Relaxed surfaces of SmTiPt6 (P4/mmm)

Miller indices refer to the conventional cell with roughly a = 4.0 Å, c = 8.1 Å. A slab's termination, or an adsorbate's site, needn't be the most stable one. Unless it was free, the lattice is the bulk crystal's, which may come from another functional.

A (001) slab (12 Pt, 2 Sm and 2 Ti atoms), relaxed in r2SCAN with the first 6 atoms held:
16
Lattice="4.0338 0 0 0 4.0338 0 0 0 29.4038" pbc="T T F"
Sm 0 0 13.616
Pt 2.017 2.017 13.616
Pt 2.017 0 15.788
Pt 0 2.017 15.788
Ti 0 0 17.645
Pt 2.017 2.017 17.645
Pt 2.017 0 7.805
Pt 0 2.017 7.805
Ti 0 0 9.518
Pt 2.017 2.017 9.594
Pt 2.017 0 11.456
Pt 0 2.017 11.456
Pt 2.017 0 19.495
Pt 0 2.017 19.495
Pt 2.017 2.017 21.467
Sm 0 0 21.877

A (112) slab (30 Pt, 5 Sm and 5 Ti atoms), relaxed in r2SCAN:
40
Lattice="5.7047 0 0 0 9.873 0 0 0 24.9544" pbc="T T F"
Sm 0 6.551 7.543
Pt 1.475 3.932 7.797
Pt 4.23 3.932 7.797
Pt 2.852 6.584 7.831
Pt 0 1.57 7.895
Pt 1.422 9.17 7.948
Pt 4.283 9.17 7.948
Ti 2.852 1.642 8.033
Ti 0 9.848 10.047
Pt 1.422 2.313 10.128
Pt 4.283 2.313 10.128
Sm 2.852 4.925 10.107
Pt 0 4.987 10.074
Pt 1.4 7.503 10.218
Pt 4.305 7.503 10.218
Pt 2.852 9.82 10.211
Pt 1.418 0.676 12.412
Pt 4.286 0.676 12.412
Sm 0 3.281 12.477
Pt 2.852 3.281 12.477
Pt 1.418 5.885 12.543
Pt 4.286 5.885 12.543
Pt 0 8.217 12.477
Ti 2.852 8.217 12.477
Pt 2.852 6.614 14.744
Pt 1.4 8.931 14.736
Pt 4.305 8.931 14.736
Sm 2.852 1.636 14.847
Pt 1.422 4.248 14.827
Pt 4.283 4.248 14.827
Pt 0 1.574 14.88
Ti 0 6.586 14.907
Ti 2.852 4.919 16.921
Pt 1.422 7.264 17.006
Pt 4.283 7.264 17.006
Pt 0 4.992 17.059
Pt 2.852 9.85 17.123
Pt 1.475 2.629 17.158
Pt 4.23 2.629 17.158
Sm 0 0.01 17.412

A (113) slab (72 Pt, 12 Sm and 12 Ti atoms), relaxed in r2SCAN:
96
Lattice="5.7047 0 0 0 23.5078 0 0 0 27.1927" pbc="T T F"
Sm 2.852 21.478 7.642
Pt 0 21.882 7.971
Pt 1.473 0.607 8.358
Pt 4.232 0.607 8.358
Pt 1.411 12.255 8.494
Pt 4.293 12.255 8.494
Pt 2.852 2.82 8.787
Pt 0 14.476 8.8
Ti 0 2.822 8.937
Ti 2.852 14.435 8.979
Pt 1.373 5.098 9.135
Pt 4.331 5.098 9.135
Pt 1.487 16.747 9.137
Pt 4.218 16.747 9.137
Sm 2.852 7.686 9.349
Sm 0 19.299 9.356
Pt 2.852 19.323 9.547
Pt 0 7.599 9.665
Pt 1.414 10.094 10.299
Pt 4.291 10.094 10.299
Pt 1.453 21.792 10.283
Pt 4.251 21.792 10.283
Ti 2.852 0.687 10.565
Ti 0 12.459 10.645
Pt 0 0.611 10.699
Pt 2.852 12.353 10.771
Pt 1.425 2.97 11.106
Pt 4.279 2.97 11.106
Pt 1.426 14.733 11.152
Pt 4.279 14.733 11.152
Sm 0 5.541 11.598
Pt 2.852 5.624 11.559
Pt 0 17.335 11.616
Sm 2.852 17.301 11.606
Pt 1.455 8.061 12.159
Pt 4.249 8.061 12.159
Pt 1.397 19.797 12.209
Pt 4.308 19.797 12.209
Ti 2.852 10.324 12.612
Pt 2.852 22.086 12.614
Pt 0 10.309 12.687
Ti 0 22.109 12.668
Pt 1.433 0.888 13.01
Pt 4.272 0.888 13.01
Pt 1.414 12.633 13.049
Pt 4.291 12.633 13.049
Pt 0 3.436 13.578
Sm 2.852 3.459 13.569
Sm 0 15.19 13.624
Pt 2.852 15.214 13.614
Pt 1.438 6.016 14.144
Pt 4.266 6.016 14.144
Pt 1.419 17.761 14.182
Pt 4.285 17.761 14.182
Pt 2.852 8.34 14.506
Ti 2.852 20.048 14.525
Ti 0 8.326 14.58
Pt 0 20.071 14.579
Pt 1.397 10.589 15.033
Pt 4.308 10.589 15.033
Pt 1.455 22.36 14.984
Pt 4.249 22.36 14.984
Sm 0 1.349 15.587
Pt 2.852 1.314 15.577
Pt 0 13.025 15.634
Sm 2.852 13.108 15.594
Pt 1.427 3.917 16.04
Pt 4.278 3.917 16.04
Pt 1.427 15.68 16.087
Pt 4.278 15.68 16.087
Pt 0 6.297 16.422
Ti 2.852 6.191 16.548
Pt 2.852 18.038 16.493
Ti 0 17.962 16.627
Pt 1.439 8.556 16.894
Pt 4.266 8.556 16.894
Pt 1.399 20.366 16.909
Pt 4.306 20.366 16.909
Pt 2.852 11.051 17.528
Pt 0 22.834 17.646
Sm 0 10.963 17.844
Sm 2.852 22.859 17.837
Pt 1.366 1.902 18.055
Pt 4.339 1.902 18.055
Pt 1.479 13.551 18.057
Pt 4.226 13.551 18.057
Ti 0 4.214 18.213
Ti 2.852 15.827 18.256
Pt 2.852 4.173 18.393
Pt 0 15.829 18.406
Pt 1.441 6.394 18.699
Pt 4.264 6.394 18.699
Pt 1.379 18.042 18.835
Pt 4.325 18.042 18.835
Pt 2.852 20.275 19.222
Sm 0 20.679 19.551

A (111) slab (48 Pt, 8 Sm and 8 Ti atoms), relaxed in r2SCAN:
64
Lattice="5.7047 0 0 0 17.0959 0 0 0 26.2154" pbc="T T F"
Sm 0 16.959 7.614
Pt 2.852 16.893 7.96
Pt 1.41 5.75 8.367
Pt 4.295 5.75 8.367
Pt 1.471 14.568 8.522
Pt 4.234 14.568 8.522
Pt 2.852 3.599 9.174
Ti 0 3.767 9.243
Pt 0 12.377 9.211
Ti 2.852 12.453 9.346
Pt 1.38 1.469 9.664
Pt 4.324 1.469 9.664
Pt 1.443 10.225 9.798
Pt 4.262 10.225 9.798
Sm 0 7.653 10.031
Pt 2.852 7.7 10.209
Pt 0 16.184 10.434
Sm 2.852 16.113 10.601
Pt 1.422 5.096 11
Pt 4.282 5.096 11
Pt 1.415 13.645 11.208
Pt 4.289 13.645 11.208
Pt 0 2.794 11.676
Ti 2.852 2.797 11.654
Ti 0 11.365 11.682
Pt 2.852 11.402 11.881
Pt 1.419 9.133 12.373
Pt 4.286 9.133 12.373
Pt 1.412 0.655 12.595
Pt 4.293 0.655 12.595
Pt 0 6.689 12.874
Sm 2.852 6.643 12.976
Sm 0 15.194 13.239
Pt 2.852 15.147 13.341
Pt 1.441 4.086 13.621
Pt 4.264 4.086 13.621
Pt 1.434 12.704 13.843
Pt 4.271 12.704 13.843
Pt 0 10.435 14.334
Pt 2.852 1.947 14.54
Ti 2.852 10.472 14.533
Ti 0 1.944 14.561
Pt 1.437 8.191 15.007
Pt 4.268 8.191 15.007
Pt 1.43 16.741 15.215
Pt 4.275 16.741 15.215
Sm 0 5.724 15.615
Pt 2.852 5.653 15.781
Pt 0 14.137 16.006
Sm 2.852 14.184 16.185
Pt 1.41 11.611 16.417
Pt 4.295 11.611 16.417
Pt 1.472 3.272 16.551
Pt 4.233 3.272 16.551
Ti 0 9.384 16.87
Ti 2.852 0.973 16.973
Pt 0 1.142 17.042
Pt 2.852 9.46 17.004
Pt 1.381 7.269 17.693
Pt 4.323 7.269 17.693
Pt 1.443 16.087 17.848
Pt 4.262 16.087 17.848
Pt 0 4.944 18.255
Sm 2.852 4.877 18.602
